Relaxed structures: P213 CoSi(100) on P43212 Y2Ge2O7(001)

5 cells of CoSi(100) on 2 of Y2Ge2O7(001), with [02-1] along [110]; the film is strained by −1.7% and −1.7% in the plane and +1.6% along its normal. The learned potential PET-MAD placed the film on the substrate, for up to three pairs of terminations. DFT then relaxed up to 6 Å on each side of the interface, with the rest of the substrate held and the rest of the film rigid, and the same atoms of each slab alone.

The interface (60 Co, 24 Ge, 84 O, 60 Si and 24 Y atoms), relaxed in r2SCAN+rVV10:
252
Lattice="6.7994 6.7994 0 -6.7994 6.7994 0 0 0 48" pbc="T T F"
O -1.874 4.329 7.2
O -1.874 11.129 7.2
O -3.283 8.401 7.639
O 3.517 8.401 7.639
Y -2.643 6.213 7.904
Y 4.157 6.213 7.904
Ge -2.835 3.221 8.172
Ge -2.835 10.021 8.172
O -3.962 4.617 8.69
O 2.838 4.617 8.69
O -1.921 2.674 9.649
O -1.921 9.473 9.649
O -2.078 6.166 9.981
O 4.721 6.166 9.981
O 0.413 4.547 10.666
O 0.413 11.346 10.666
O -6.232 7.126 10.756
O 0.568 7.126 10.756
Y -4.297 5.666 10.87
Y 2.503 5.666 10.87
Ge -0.658 5.892 10.976
Ge -0.658 12.692 10.976
Y 0.832 2.493 11.245
Ge -2.7 9.151 11.201
Ge 4.099 9.151 11.201
Y 0.832 9.292 11.245
O 2.88 3.585 11.356
O 2.88 10.385 11.356
O -3.842 7.854 11.645
O 2.958 7.854 11.645
O -1.232 2.26 12.131
O -1.232 9.059 12.131
O -1.407 5.604 12.563
O 5.393 5.604 12.563
O -4.415 5.554 13.154
O 2.385 5.554 13.154
O 1.097 2.971 13.48
O 1.097 9.771 13.48
Y -4.401 7.645 14.018
Y 2.398 7.645 14.018
Ge 2.36 4.078 14.079
O -3.186 9.673 14.132
O 3.614 9.673 14.132
Ge 2.36 10.877 14.079
O 0.214 0.526 14.163
Ge -1.04 6.121 14.215
Ge 5.76 6.121 14.215
O 0.214 7.326 14.163
Y -1.001 2.555 14.276
Y -1.001 9.354 14.276
O -2.302 7.228 14.814
O 4.497 7.228 14.814
O -0.973 4.652 15.143
O -0.973 11.451 15.143
O -4.743 4.743 15.694
O 2.056 4.743 15.694
O -4.652 7.772 16.245
O 2.148 7.772 16.245
O -0.428 2.303 16.575
O -0.428 9.102 16.575
Y -2.554 7.801 17.113
Y 4.245 7.801 17.113
Ge 0.678 1.04 17.174
O -0.526 6.585 17.226
O 6.273 6.585 17.226
Ge 0.678 7.839 17.174
O -2.873 3.186 17.257
Ge -4.078 4.439 17.31
Ge 2.722 4.439 17.31
O -2.873 9.985 17.257
Y -0.845 4.401 17.371
Y -0.845 11.201 17.371
O -2.971 5.702 17.909
O 3.828 5.702 17.909
O 1.252 4.372 18.238
O 1.252 11.172 18.238
O 1.344 1.344 18.789
O 1.344 8.143 18.789
O -2.427 8.052 19.34
O 4.372 8.052 19.34
O -1.097 3.828 19.669
O -1.097 10.628 19.669
Y -2.398 5.954 20.207
Y 4.401 5.954 20.207
Ge -2.36 2.722 20.268
O -3.614 3.926 20.321
O 3.186 3.926 20.321
Ge -2.36 9.521 20.268
O -0.214 6.273 20.352
Ge -5.76 7.478 20.405
Ge 1.04 7.478 20.405
O -0.214 13.073 20.352
Y 1.001 4.245 20.466
Y 1.001 11.044 20.466
O -4.492 6.353 20.98
O 2.303 6.354 20.987
O 1.008 2.147 21.341
O 1.012 8.943 21.342
O -2.025 2.206 21.929
O -2.008 9.009 21.928
O -2.181 5.654 22.361
O 4.613 5.67 22.358
O 0.44 4.441 22.813
O 0.443 11.239 22.783
O -6.281 6.984 23.123
Y -4.239 5.895 23.225
Y 2.547 5.884 23.233
O 0.501 6.972 23.153
Ge -0.683 12.531 23.214
Ge -0.702 5.717 23.263
Ge -2.746 9.296 23.527
Ge 4.037 9.299 23.526
Y 0.87 9.066 23.617
Y 0.872 2.284 23.657
O 2.814 3.725 23.718
O 2.789 10.522 23.721
O -3.806 7.935 23.829
O 2.977 7.933 23.829
O -1.36 2.784 24.523
O -1.323 9.572 24.51
O 5.455 5.888 24.84
O -1.415 5.937 24.865
O 0.527 1.294 25.742
O 0.522 8.034 25.813
Ge -0.491 6.639 26.23
Ge 6.253 6.761 26.169
Y -0.99 2.976 26.748
Y -0.753 9.745 26.66
O 0.029 5.084 26.875
O -0.176 12.011 27.046
O -1.715 7.635 27.102
O 5.104 7.679 27.11
Co 0.555 4.84 28.795
Si -2.07 7.946 28.789
Si -0.669 12.053 28.782
Si -3.448 3.864 28.896
Si 2.033 6.618 28.924
Co 5.956 7.628 28.91
Co 1.891 8.899 28.95
Si 0.719 2.502 29.013
Co -3.54 6.15 29.042
Co -2.143 10.263 29.001
Si 2.591 4.1 29.498
Si -5.609 6.791 29.577
Si -1.499 5.419 29.667
Si 3.902 8.155 29.655
Si -0.15 9.487 29.655
Co -1.384 3.174 29.831
Co 4.103 5.862 29.776
Co -0.02 7.223 29.829
Co -4.049 8.605 29.796
Co 1.323 11.319 29.819
Co 1.757 5.665 31.032
Co 0.394 1.602 31.071
Si 0.285 3.976 31.098
Si -3.791 5.324 31.115
Si 5.722 6.681 31.097
Co -2.301 7.08 31.078
Si 1.645 8.048 31.103
Si -2.424 9.415 31.124
Co 3.125 9.785 31.101
Co -0.934 11.15 31.098
Si 3.771 5.039 31.908
Si -0.305 6.409 31.939
Si -4.376 7.772 31.922
Si 1.058 10.495 31.944
Si -1.675 2.328 31.951
Co 2.248 3.243 31.997
Co -1.816 4.609 31.998
Co -5.9 5.971 31.994
Co 3.609 7.314 31.989
Co -0.458 8.68 32
Si 0.629 2.417 33.342
Si -3.451 3.78 33.346
Co 0.511 4.771 33.288
Co -3.573 6.13 33.292
Si 1.987 6.493 33.334
Co 5.951 7.488 33.286
Si -2.093 7.856 33.342
Co 1.87 8.845 33.289
Co -2.209 10.211 33.292
Si -0.734 11.938 33.34
Co -1.356 3.125 34.213
Si 2.572 4.037 34.163
Si -1.508 5.397 34.163
Co 4.084 5.845 34.213
Si -5.588 6.757 34.163
Co 0.004 7.205 34.213
Si 3.932 8.116 34.163
Co -4.076 8.565 34.213
Si -0.148 9.476 34.163
Co 1.364 11.284 34.213
Co 0.394 1.594 35.508
Co 1.754 5.673 35.508
Co -2.325 7.033 35.508
Co 3.114 9.753 35.508
Co -0.966 11.113 35.508
Si 0.269 3.952 35.562
Si -3.81 5.312 35.562
Si 5.709 6.672 35.562
Si 1.629 8.032 35.562
Si -2.45 9.392 35.562
Si -1.674 2.335 36.38
Co 2.257 3.245 36.421
Co -1.822 4.604 36.421
Si 3.765 5.055 36.38
Co -5.902 5.964 36.421
Si -0.314 6.415 36.38
Co 3.617 7.324 36.421
Si -4.394 7.775 36.38
Co -0.462 8.684 36.421
Si 1.046 10.495 36.38
Co 0.497 4.774 37.69
Co -3.583 6.134 37.69
Co 5.937 7.494 37.69
Co 1.857 8.854 37.69
Co -2.223 10.214 37.69
Si 0.626 2.424 37.769
Si -3.453 3.784 37.769
Si 1.986 6.503 37.769
Si -2.093 7.863 37.769
Si -0.734 11.943 37.769
Co -1.36 3.118 38.585
Si 2.57 4.028 38.601
Si -1.51 5.388 38.601
Co 4.079 5.838 38.585
Si -5.59 6.748 38.601
Co 0 7.198 38.585
Si 3.929 8.107 38.601
Co -4.08 8.558 38.585
Si -0.15 9.467 38.601
Co 1.36 11.277 38.585
Co 0.359 1.609 39.868
Co 1.719 5.688 39.868
Co -2.36 7.048 39.868
Co 3.079 9.768 39.868
Co -1 11.128 39.868
Si 0.25 3.946 40.108
Si -3.829 5.306 40.108
Si 5.69 6.666 40.108
Si 1.61 8.026 40.108
Si -2.47 9.386 40.108
Co 2.279 3.216 40.712
Co -1.801 4.576 40.712
Co -5.881 5.936 40.712
Co 3.638 7.295 40.712
Co -0.441 8.655 40.712
Si -1.718 2.279 40.782
Si 3.721 4.998 40.782
Si -0.359 6.358 40.782
Si -4.438 7.718 40.782
Si 1.001 10.438 40.782

The strained slab of P213 CoSi(100) alone (60 Co and 60 Si atoms), relaxed in r2SCAN+rVV10:
120
Lattice="6.7994 6.7994 0 -6.7994 6.7994 0 0 0 25.6" pbc="T T F"
Si 0.602 2.501 6.867
Si -3.478 3.861 6.867
Co 0.52 4.794 6.915
Co -3.559 6.154 6.915
Si 1.962 6.581 6.867
Co 5.96 7.514 6.915
Si -2.118 7.941 6.867
Co 1.88 8.873 6.915
Co -2.2 10.233 6.915
Si -0.758 12.021 6.867
Si 2.543 4.054 7.538
Si -1.537 5.414 7.538
Si -5.617 6.774 7.538
Si 3.902 8.134 7.538
Si -0.177 9.493 7.539
Co -1.418 3.143 7.747
Co 4.021 5.863 7.747
Co -0.059 7.223 7.747
Co -4.138 8.582 7.747
Co 1.301 11.302 7.747
Co 0.378 1.608 9.029
Si 0.255 3.955 9.044
Si -3.825 5.315 9.044
Co 1.738 5.688 9.028
Si 5.694 6.675 9.044
Co -2.342 7.048 9.029
Si 1.615 8.035 9.044
Si -2.465 9.395 9.044
Co 3.098 9.767 9.029
Co -0.982 11.127 9.029
Si -1.696 2.318 9.875
Co 2.227 3.234 9.932
Co -1.852 4.594 9.932
Si 3.743 5.038 9.875
Co -5.932 5.954 9.932
Si -0.336 6.398 9.875
Co 3.587 7.314 9.932
Si -4.416 7.758 9.875
Co -0.493 8.673 9.932
Si 1.023 10.478 9.875
Co 0.478 4.756 11.23
Co -3.602 6.116 11.23
Co 5.918 7.476 11.23
Co 1.838 8.836 11.23
Co -2.242 10.196 11.23
Si 0.596 2.406 11.28
Si -3.483 3.766 11.28
Si 1.956 6.486 11.28
Si -2.124 7.846 11.28
Si -0.764 11.926 11.28
Si 2.54 4.026 12.103
Si -1.54 5.386 12.103
Si -5.619 6.746 12.103
Si 3.9 8.106 12.103
Si -0.18 9.466 12.103
Co -1.388 3.114 12.152
Co 4.052 5.834 12.152
Co -0.028 7.194 12.152
Co -4.107 8.554 12.152
Co 1.332 11.274 12.152
Co 0.363 1.583 13.448
Co 1.722 5.663 13.448
Co -2.357 7.022 13.448
Co 3.082 9.742 13.448
Co -0.997 11.102 13.448
Si 0.238 3.941 13.501
Si -3.842 5.301 13.501
Si 5.677 6.661 13.501
Si 1.598 8.021 13.501
Si -2.482 9.381 13.501
Si -1.706 2.325 14.319
Si 3.733 5.044 14.319
Si -0.346 6.404 14.319
Si -4.426 7.764 14.319
Si 1.014 10.484 14.319
Co 2.226 3.234 14.36
Co -1.854 4.594 14.36
Co -5.934 5.954 14.36
Co 3.586 7.314 14.36
Co -0.494 8.673 14.36
Co 0.465 4.763 15.629
Co -3.614 6.123 15.629
Co 5.905 7.483 15.629
Co 1.825 8.843 15.629
Co -2.255 10.203 15.629
Si 0.595 2.413 15.708
Si -3.485 3.773 15.708
Si 1.954 6.493 15.708
Si -2.125 7.853 15.708
Si -0.765 11.932 15.708
Co -1.392 3.107 16.524
Si 2.538 4.017 16.541
Si -1.542 5.377 16.541
Co 4.048 5.827 16.524
Si -5.622 6.737 16.541
Co -0.032 7.187 16.524
Si 3.898 8.097 16.541
Co -4.112 8.547 16.524
Si -0.182 9.457 16.541
Co 1.328 11.267 16.524
Co 0.328 1.598 17.807
Co 1.688 5.677 17.807
Co -2.392 7.037 17.807
Co 3.048 9.757 17.807
Co -1.032 11.117 17.807
Si 0.218 3.935 18.047
Si -3.861 5.295 18.047
Si 5.658 6.655 18.047
Si 1.578 8.015 18.047
Si -2.501 9.375 18.047
Si -1.75 2.268 18.721
Co 2.247 3.205 18.651
Co -1.833 4.565 18.651
Si 3.689 4.988 18.721
Co -5.913 5.925 18.651
Si -0.39 6.347 18.721
Co 3.606 7.285 18.651
Si -4.47 7.707 18.721
Co -0.473 8.645 18.651
Si 0.969 10.427 18.721
